Relaxed structures: Fm-3m TiN(100) on I-42m Cu2ZnGeS4(110)

9 cells of TiN(100) on 2 of Cu2ZnGeS4(110), with [01-3] along [1-11]; the film is strained by +1.9% and −4.1% in the plane and +0.7% along its normal. The learned potential PET-MAD placed the film on the substrate, for up to three pairs of terminations. DFT then relaxed up to 6 Å on each side of the interface, with the rest of the substrate held and the rest of the film rigid, and the same atoms of each slab alone.

The interface (24 Cu, 12 Ge, 54 N, 48 S, 54 Ti and 12 Zn atoms), relaxed in r2SCAN+rVV10:
204
Lattice="6.4677 0 0 2.0954 12.1741 0 0 0 50.4" pbc="T T F"
S 5.234 5.562 7.57
S 3.047 11.649 7.57
Cu 5.692 3.652 8.302
Cu 3.506 9.739 8.302
S 2.104 5.486 9.407
S 6.385 11.573 9.407
Ge 4.291 6.004 9.461
Ge 2.105 12.091 9.461
S 6.447 2.22 9.66
S 4.261 8.307 9.66
Zn 1.931 3.352 10.065
Zn 6.213 9.439 10.065
S 5.361 5.361 11.385
Cu 1.097 5.988 11.374
S 3.175 11.448 11.385
Cu 5.379 12.075 11.374
Cu 5.364 3.1 11.486
Cu 3.177 9.187 11.486
S 3.255 2.241 11.551
S 7.536 8.328 11.551
Zn 0 0 13.327
S 6.47 2.342 13.327
Ge 2.141 3.044 13.327
S 2.079 5.294 13.327
Zn 4.282 6.087 13.327
S 4.284 8.429 13.327
Ge 6.422 9.131 13.327
S 6.36 11.381 13.327
S 3.241 2.269 15.131
S 7.523 8.357 15.131
Cu 3.234 0 15.187
Cu 5.375 3.044 15.187
S 5.382 5.313 15.243
Cu 1.048 6.087 15.187
Cu 3.188 9.131 15.187
S 3.196 11.4 15.243
Ge 0 0 17.048
S 6.405 2.25 17.048
Zn 2.141 3.044 17.048
S 2.143 5.385 17.048
Ge 4.282 6.087 17.048
S 4.219 8.337 17.048
Zn 6.422 9.131 17.048
S 6.424 11.472 17.048
Cu 3.234 0 18.908
Cu 5.375 3.044 18.908
S 5.382 5.313 18.852
Cu 1.048 6.087 18.908
Cu 3.188 9.131 18.908
S 3.196 11.4 18.852
S 3.241 2.269 18.964
S 7.523 8.357 18.964
Zn 0 0 20.769
S 6.47 2.342 20.769
Ge 2.141 3.044 20.769
S 2.079 5.294 20.769
Zn 4.282 6.087 20.769
S 4.284 8.429 20.769
Ge 6.422 9.131 20.769
S 6.36 11.381 20.769
Cu 3.234 0 22.629
S 3.241 2.269 22.574
Cu 5.375 3.044 22.629
Cu 1.048 6.087 22.629
S 7.523 8.357 22.574
Cu 3.188 9.131 22.629
S 5.382 5.313 22.685
S 3.196 11.4 22.685
Zn 6.357 9.147 24.421
Ge 6.466 0.013 24.463
S 6.423 2.275 24.531
Zn 2.151 3.061 24.468
S 2.106 5.393 24.522
Ge 4.27 6.071 24.496
S 4.164 8.339 24.533
S 6.412 11.486 24.504
S 3.364 2.312 26.301
S 7.42 8.38 26.317
S 3.214 11.381 26.261
Cu 3.244 0.049 26.381
S 5.332 5.309 26.377
Cu 7.489 6.096 26.402
Cu 3.12 9.071 26.435
Cu 5.581 2.958 26.555
Zn 6.243 0.225 27.784
Zn 3.945 6.401 27.846
Ge 6.292 9.074 28.141
Ge 2.376 2.981 28.192
S 2.003 5.267 28.301
S 6.317 11.411 28.291
S 4.118 8.58 28.42
S 6.723 2.332 28.478
S 3.984 2.632 29.627
S 7.445 8.301 29.79
Cu 4.48 0.466 30.117
Cu 7.484 6.011 30.129
N 4.812 0.398 32.04
N 7.197 5.822 32.041
N 2.144 1.768 32.147
N 5.995 3.13 32.13
N 4.549 7.188 32.105
N 3.085 11.23 32.093
Ti 4.033 2.506 32.174
N 3.351 4.502 32.161
Ti 6.448 7.914 32.193
N 5.724 9.898 32.151
Ti 0.263 1.114 32.263
Ti 1.443 3.786 32.27
Ti 5.262 5.139 32.267
Ti 2.68 6.514 32.304
N 1.943 8.528 32.268
Ti 3.827 9.205 32.283
Ti 7.665 10.522 32.265
Ti 4.966 11.88 32.28
N 0.255 1.094 34.247
N 5.277 5.157 34.249
Ti 4.801 0.438 34.279
Ti 2.174 1.785 34.292
N 4.084 2.445 34.253
Ti 5.985 3.116 34.288
N 1.436 3.812 34.256
Ti 3.37 4.453 34.307
Ti 7.18 5.852 34.293
N 2.639 6.501 34.278
Ti 4.56 7.189 34.306
N 6.462 7.857 34.258
Ti 1.897 8.54 34.327
N 3.821 9.214 34.274
Ti 5.748 9.863 34.307
N 7.64 10.576 34.258
Ti 3.082 11.241 34.305
N 4.997 11.912 34.258
Ti 0.256 1.101 36.35
N 4.815 0.42 36.408
N 2.173 1.771 36.424
Ti 4.084 2.453 36.361
N 6 3.127 36.421
Ti 1.451 3.793 36.359
N 3.359 4.479 36.428
Ti 5.275 5.15 36.355
N 7.188 5.828 36.412
Ti 2.631 6.51 36.367
N 4.545 7.18 36.427
Ti 6.457 7.861 36.367
N 1.906 8.534 36.44
Ti 3.821 9.212 36.376
N 5.729 9.894 36.429
Ti 7.645 10.558 36.358
N 3.088 11.243 36.424
Ti 4.998 11.927 36.355
Ti 4.817 0.421 38.539
N 0.264 1.095 38.507
Ti 2.176 1.774 38.539
N 4.09 2.448 38.507
Ti 6.002 3.126 38.539
N 1.448 3.8 38.507
Ti 3.36 4.479 38.539
N 5.274 5.153 38.507
Ti 7.186 5.832 38.539
N 2.632 6.506 38.507
Ti 4.544 7.184 38.539
N 6.458 7.858 38.507
Ti 1.903 8.537 38.539
N 3.816 9.211 38.507
Ti 5.729 9.89 38.539
N 7.642 10.564 38.507
Ti 3.087 11.242 38.539
N 5.001 11.916 38.507
N 4.817 0.418 40.648
Ti 0.261 1.095 40.626
N 2.175 1.771 40.648
Ti 4.087 2.448 40.626
N 6.001 3.123 40.648
Ti 1.445 3.8 40.626
N 3.36 4.476 40.648
Ti 5.271 5.153 40.626
N 7.186 5.829 40.648
Ti 2.63 6.506 40.626
N 4.544 7.181 40.648
Ti 6.456 7.858 40.626
N 1.902 8.534 40.648
Ti 3.814 9.211 40.626
N 5.728 9.887 40.648
Ti 7.64 10.564 40.626
N 3.087 11.239 40.648
Ti 4.998 11.916 40.626
Ti 4.817 0.418 42.642
Ti 2.175 1.771 42.642
Ti 6.001 3.123 42.642
Ti 3.36 4.476 42.642
Ti 7.186 5.829 42.642
Ti 4.544 7.181 42.642
Ti 1.902 8.534 42.642
Ti 5.728 9.887 42.642
Ti 3.087 11.239 42.642
N 0.262 1.097 42.843
N 4.088 2.449 42.843
N 1.446 3.802 42.843
N 5.272 5.155 42.843
N 2.631 6.507 42.843
N 6.457 7.86 42.843
N 3.815 9.213 42.843
N 7.641 10.566 42.843
N 4.999 11.918 42.843

The strained slab of Fm-3m TiN(100) alone (54 N and 54 Ti atoms), relaxed in r2SCAN+rVV10:
108
Lattice="6.4677 0 0 2.0954 12.1741 0 0 0 24" pbc="T T F"
N 4.829 0.41 6.638
N 2.187 1.763 6.638
N 6.013 3.116 6.637
N 3.371 4.468 6.637
N 7.197 5.821 6.638
N 4.556 7.174 6.638
N 1.914 8.526 6.638
N 5.74 9.879 6.637
N 3.098 11.232 6.637
Ti 0.274 1.086 6.824
Ti 4.1 2.439 6.824
Ti 1.458 3.792 6.824
Ti 5.284 5.144 6.824
Ti 2.643 6.497 6.824
Ti 6.469 7.85 6.824
Ti 3.827 9.203 6.824
Ti 7.653 10.555 6.824
Ti 5.011 11.908 6.824
Ti 4.829 0.41 8.845
N 0.274 1.086 8.803
Ti 2.187 1.763 8.845
N 4.1 2.439 8.803
Ti 6.013 3.115 8.845
N 1.458 3.792 8.803
Ti 3.372 4.468 8.844
N 5.284 5.144 8.803
Ti 7.197 5.821 8.845
N 2.643 6.497 8.803
Ti 4.555 7.174 8.845
N 6.468 7.85 8.803
Ti 1.914 8.526 8.845
N 3.827 9.203 8.803
Ti 5.74 9.879 8.845
N 7.653 10.555 8.803
Ti 3.098 11.232 8.845
N 5.011 11.908 8.803
Ti 0.275 1.086 10.896
Ti 4.1 2.44 10.896
Ti 1.458 3.792 10.896
Ti 5.285 5.144 10.896
Ti 2.643 6.497 10.896
Ti 6.469 7.85 10.896
Ti 3.827 9.203 10.896
Ti 7.653 10.556 10.896
Ti 5.012 11.908 10.896
N 4.829 0.411 10.968
N 2.187 1.763 10.968
N 6.013 3.115 10.968
N 3.372 4.469 10.968
N 7.198 5.821 10.968
N 4.556 7.173 10.968
N 1.914 8.527 10.968
N 5.74 9.879 10.968
N 3.099 11.232 10.968
N 0.275 1.085 13.049
N 4.101 2.438 13.049
N 1.459 3.791 13.049
N 5.285 5.144 13.049
N 2.643 6.496 13.049
N 6.47 7.849 13.049
N 3.828 9.201 13.049
N 7.654 10.554 13.049
N 5.012 11.907 13.049
Ti 4.829 0.411 13.081
Ti 2.187 1.764 13.081
Ti 6.013 3.117 13.081
Ti 3.371 4.47 13.081
Ti 7.197 5.822 13.081
Ti 4.556 7.175 13.081
Ti 1.914 8.528 13.081
Ti 5.74 9.88 13.081
Ti 3.098 11.233 13.081
N 4.829 0.408 15.19
Ti 0.272 1.086 15.167
N 2.187 1.761 15.19
Ti 4.098 2.438 15.167
N 6.013 3.114 15.19
Ti 1.457 3.791 15.167
N 3.371 4.466 15.19
Ti 5.283 5.144 15.167
N 7.197 5.819 15.19
Ti 2.641 6.496 15.167
N 4.555 7.172 15.19
Ti 6.467 7.849 15.167
N 1.913 8.524 15.19
Ti 3.825 9.201 15.167
N 5.739 9.877 15.19
Ti 7.651 10.554 15.167
N 3.098 11.23 15.19
Ti 5.01 11.907 15.167
Ti 4.828 0.409 17.183
Ti 2.187 1.761 17.183
Ti 6.013 3.114 17.183
Ti 3.371 4.466 17.183
Ti 7.197 5.819 17.183
Ti 4.555 7.172 17.183
Ti 1.913 8.525 17.183
Ti 5.739 9.877 17.183
Ti 3.098 11.23 17.183
N 0.273 1.087 17.385
N 4.099 2.44 17.385
N 1.458 3.793 17.385
N 5.284 5.145 17.385
N 2.642 6.498 17.385
N 6.468 7.851 17.385
N 3.826 9.203 17.385
N 7.652 10.556 17.385
N 5.01 11.909 17.385
